Relaxed point defects in Ag2Al2Te3S (C2)

Each is one defect in a periodic cell, named by the atoms that it adds and removes. Nearby atoms may have rearranged, and its site needn't be the most stable one. Unless it was free, the lattice is the bulk crystal's, which may come from another functional.

One interstitial H atom (Ag12Al12HS6Te18, charge +1), loosely relaxed in r2SCAN+rVV10:
49
Lattice="-3.706 9.3784 -5.4691 3.706 9.3784 5.4691 5.5193 0 -10.9256" pbc="T T T"
H 0.758 10.542 -12.66
Te 3.103 7.568 -12.499
Te 2.984 13.897 -12.375
Ag 1.138 8.764 -11.157
Te 5.436 4.408 -10.966
Te 5.484 10.619 -10.93
Ag 3.533 6.332 -10.061
Ag 3.634 12.525 -10.059
Te 1.542 10.808 -9.474
Al 6.1 2.987 -8.908
Al 5.961 15.33 -8.896
Al 5.95 9.12 -8.832
S 4.104 1.796 -8.341
S 4.098 7.959 -8.207
S 4.123 14.192 -8.201
Al 2.156 2.979 -7.566
Al 2.262 9.14 -7.569
Al 2.258 15.349 -7.608
Te 0.258 7.604 -6.938
Te 6.703 10.759 -6.933
Te 0.223 13.859 -6.946
Ag 4.628 6.28 -6.385
Ag -1.794 9.354 -6.412
Ag 4.621 12.476 -6.386
Te 2.737 4.392 -5.476
Te 2.725 10.628 -5.474
Te 2.541 16.79 -5.432
Ag 7.301 9.297 -4.684
Ag 0.82 6.277 -4.556
Ag 0.838 12.521 -4.6
Te -1.214 10.746 -4.078
Te 5.21 13.906 -4.074
Te 5.233 7.613 -4.032
Al 3.158 2.876 -3.381
Al 3.217 9.132 -3.391
Al 3.153 15.345 -3.344
S 1.343 1.691 -2.725
S 1.378 7.968 -2.746
S 1.33 14.15 -2.718
Al -0.499 2.886 -2.134
Al -0.445 9.176 -2.135
Al -0.497 15.376 -2.139
Te 3.962 10.729 -1.455
Ag 1.869 6.227 -0.948
Ag 1.877 12.448 -0.912
Te 0.011 16.856 -0.046
Ag 4.429 9.419 0.946
Te 2.426 7.594 1.414
Te 2.492 13.855 1.396

One interstitial H atom (Ag12Al12HS6Te18, charge -1), loosely relaxed in r2SCAN+rVV10:
49
Lattice="-3.706 9.3784 -5.4691 3.706 9.3784 5.4691 5.5193 0 -10.9256" pbc="T T T"
Te 3.082 7.583 -12.453
Te 3.051 13.873 -12.358
Ag 0.962 9.166 -11.712
Ag 3.591 6.209 -10.107
Ag 3.63 12.446 -10.047
Te 1.529 10.728 -9.502
Al 5.959 9.09 -8.877
Al 5.976 15.359 -8.87
Al 5.519 2.994 -8.696
S 4.125 1.261 -8.223
H 4.119 3.985 -8.244
S 4.12 7.902 -8.241
S 4.124 14.193 -8.236
Al 2.725 2.998 -7.774
Al 2.282 9.091 -7.602
Al 2.269 15.358 -7.612
Te 0.242 7.604 -6.955
Te 6.718 10.727 -6.978
Te 0.254 13.837 -6.951
Ag 4.662 6.215 -6.377
Ag 4.615 12.437 -6.421
Ag -1.742 9.446 -6.298
Te 2.733 4.347 -5.479
Te 2.716 10.59 -5.501
Te 2.645 16.829 -5.475
Ag 7.288 9.197 -4.743
Ag 0.834 6.253 -4.569
Ag 0.758 12.411 -4.596
Te 5.195 13.873 -4.116
Te 5.17 7.586 -4.029
Te -1.426 10.88 -3.967
Al 3.187 2.852 -3.401
Al 3.185 15.335 -3.392
Al 3.236 9.189 -3.335
S 1.362 1.634 -2.778
S 1.363 8.002 -2.775
S 1.359 14.138 -2.777
Al -0.462 2.854 -2.159
Al -0.509 9.194 -2.22
Al -0.465 15.338 -2.162
Te 4.151 10.879 -1.593
Ag 1.891 6.242 -0.988
Ag 1.967 12.412 -0.967
Te -0.001 4.337 -0.072
Te 0.011 10.594 -0.05
Te 0.064 16.831 -0.076
Ag 4.454 9.451 0.745
Te 2.477 7.6 1.396
Te 2.473 13.84 1.389

One interstitial H atom (Ag12Al12HS6Te18, atomic moments summing to 0.7 μB), loosely relaxed in r2SCAN+rVV10:
49
Lattice="-3.706 9.3784 -5.4691 3.706 9.3784 5.4691 5.5193 0 -10.9256" pbc="T T T"
Te 3.089 7.592 -12.46
Te 3.056 13.852 -12.364
Ag 0.976 9.178 -11.705
Ag 3.576 6.22 -10.11
Ag 3.633 12.457 -10.037
Te 1.541 10.731 -9.497
Al 5.959 9.09 -8.883
Al 5.981 15.357 -8.873
Al 5.509 2.994 -8.702
S 4.125 1.252 -8.229
H 4.121 3.931 -8.242
S 4.12 7.892 -8.239
S 4.123 14.203 -8.238
Al 2.736 2.995 -7.774
Al 2.283 9.091 -7.595
Al 2.264 15.357 -7.609
Te 6.707 10.728 -6.982
Te 0.248 7.597 -6.945
Te 0.241 13.841 -6.939
Ag 4.67 6.222 -6.368
Ag 4.61 12.449 -6.442
Ag -1.75 9.436 -6.307
Te 2.747 4.347 -5.47
Te 2.723 10.605 -5.505
Te 2.658 16.834 -5.477
Ag 7.273 9.195 -4.759
Ag 0.856 6.254 -4.559
Ag 0.763 12.402 -4.598
Te 5.189 13.851 -4.117
Te 5.159 7.595 -4.02
Te -1.441 10.885 -3.99
Al 3.2 2.84 -3.383
Al 3.184 15.333 -3.384
Al 3.233 9.213 -3.334
S 1.362 1.632 -2.779
S 1.363 8.019 -2.774
S 1.361 14.118 -2.777
Al -0.475 2.842 -2.176
Al -0.508 9.215 -2.216
Al -0.461 15.336 -2.171
Te 4.163 10.888 -1.566
Ag 1.875 6.247 -0.993
Ag 1.96 12.405 -0.956
Te -0.02 4.345 -0.084
Te 0.055 16.837 -0.075
Te 0.004 10.607 -0.045
Ag 4.465 9.44 0.751
Te 2.474 7.597 1.39
Te 2.488 13.846 1.382
